Relaxed structures: Pm-3m LiTl(110) on P6/mmm MgB2(10-11)

3 cells of LiTl(110) on 4 of MgB2(10-11), with [1-11] along [1-210]; the film is strained by +4.4% and +3.3% in the plane and −2.1% along its normal. The learned potential PET-MAD placed the film on the substrate, for up to three pairs of terminations. DFT then relaxed up to 6 Å on each side of the interface, with the rest of the substrate held and the rest of the film rigid, and the same atoms of each slab alone.

The interface (48 B, 15 Li, 24 Mg and 15 Tl atoms), relaxed in r2SCAN+rVV10:
102
Lattice="-6.135 0 0 0 -8.7744 0 0 0 35.84" pbc="T T F"
B -6.134 -5.967 6.656
B -3.066 -5.967 6.656
B -4.6 -1.579 6.656
B -1.532 -1.579 6.656
Mg -4.605 -7.955 6.786
Mg -1.538 -7.955 6.786
Mg -3.072 -3.567 6.786
Mg -0.004 -3.567 6.786
B -4.601 -5.517 6.996
B -1.533 -5.517 6.996
B -3.067 -1.13 6.996
B 0 -1.13 6.996
B -4.601 -4.439 8.569
B -1.533 -4.439 8.569
B -3.067 -0.052 8.569
B 0 -0.052 8.569
Mg -3.069 -6.415 9.009
Mg -0.002 -6.415 9.009
Mg -4.603 -2.028 9.009
Mg -1.536 -2.028 9.009
B -4.601 -8.356 9.251
B -1.534 -8.356 9.251
B -3.068 -3.969 9.251
B 0 -3.969 9.251
B -4.601 -7.293 10.681
B -1.533 -7.293 10.681
B -3.067 -2.906 10.681
B 0 -2.906 10.681
Mg -4.603 -4.821 11.047
Mg -1.536 -4.821 11.047
Mg -3.07 -0.434 11.047
Mg -0.002 -0.434 11.047
B -3.067 -6.751 11.374
B 0 -6.751 11.374
B -4.601 -2.364 11.374
B -1.534 -2.364 11.374
B -3.067 -5.679 12.784
B 0 -5.679 12.784
B -4.601 -1.292 12.784
B -1.534 -1.292 12.784
Mg -4.6 -7.598 13.145
Mg -1.532 -7.599 13.142
Mg -3.068 -3.221 13.145
Mg -0.002 -3.22 13.142
B -4.6 -5.143 13.503
B -1.535 -5.143 13.508
B -3.067 -0.75 13.493
B -0.002 -0.748 13.493
B -6.129 -8.443 14.911
B -3.061 -8.449 14.912
B -4.602 -4.079 14.942
B -1.538 -4.069 14.948
Mg -3.059 -6.001 15.24
Mg -4.602 -1.605 15.195
Mg -1.534 -1.61 15.214
Mg -6.132 -6.006 15.253
B -4.592 -7.94 15.605
B -1.529 -7.946 15.607
B -6.133 -3.577 15.606
B -3.076 -3.572 15.628
B -4.588 -6.864 17.097
B -1.51 -6.887 17.13
B -3.083 -2.467 17.134
B -0.016 -2.458 17.06
Mg -6.125 -0.023 17.319
Mg -3.063 -0.045 17.321
Mg -4.605 -4.44 17.429
Mg -1.498 -4.434 17.441
B -4.631 -2.032 17.566
B -1.541 -1.997 17.629
B -6.112 -6.375 17.722
B -3.045 -6.444 17.669
Li -1.507 -7.392 19.434
Li -3.275 -2.074 19.452
Tl -4.646 -7.732 19.809
Tl -0.387 -1.907 19.822
Li -5.979 -5.086 20.007
Tl -2.91 -4.998 20.001
Tl -4.653 -3.363 22.095
Li -1.609 -3.421 22.11
Tl -2.734 -0.513 22.109
Tl -0.975 -6.395 22.238
Li -5.826 -0.441 22.203
Li -4.036 -6.382 22.269
Tl -4.821 -7.851 24.538
Li -1.754 -7.851 24.538
Li -5.844 -4.926 24.538
Tl -2.776 -4.926 24.538
Li -3.799 -2.002 24.538
Tl -0.731 -2.002 24.538
Li -3.799 -6.388 26.796
Li -1.754 -3.464 26.796
Li -5.844 -0.539 26.796
Tl -0.733 -6.392 26.964
Tl -4.823 -3.467 26.964
Tl -2.778 -0.542 26.964
Tl -4.828 -7.853 29.177
Tl -2.783 -4.928 29.177
Tl -0.738 -2.003 29.177
Li -1.76 -7.85 29.286
Li -5.85 -4.925 29.286
Li -3.805 -2 29.286

The strained slab of Pm-3m LiTl(110) alone (15 Li and 15 Tl atoms), relaxed in r2SCAN+rVV10:
30
Lattice="-6.135 0 0 0 -8.7744 0 0 0 23.04" pbc="T T F"
Li -1.711 -7.88 6.816
Li -5.801 -4.955 6.816
Li -3.756 -2.03 6.816
Tl -4.778 -7.882 6.899
Tl -2.733 -4.957 6.899
Tl -0.688 -2.032 6.899
Tl -0.685 -6.419 9.148
Tl -4.776 -3.494 9.148
Tl -2.731 -0.569 9.148
Li -3.753 -6.419 9.268
Li -1.708 -3.494 9.268
Li -5.798 -0.57 9.268
Tl -4.774 -7.881 11.514
Li -1.707 -7.881 11.514
Li -5.797 -4.957 11.514
Tl -2.729 -4.957 11.514
Li -3.752 -2.032 11.514
Tl -0.684 -2.032 11.514
Li -3.752 -6.419 13.772
Li -1.707 -3.494 13.772
Li -5.797 -0.569 13.772
Tl -0.686 -6.422 13.941
Tl -4.776 -3.498 13.941
Tl -2.731 -0.573 13.941
Tl -4.781 -7.883 16.154
Tl -2.736 -4.958 16.154
Tl -0.691 -2.034 16.154
Li -1.713 -7.88 16.262
Li -5.803 -4.955 16.262
Li -3.758 -2.031 16.262
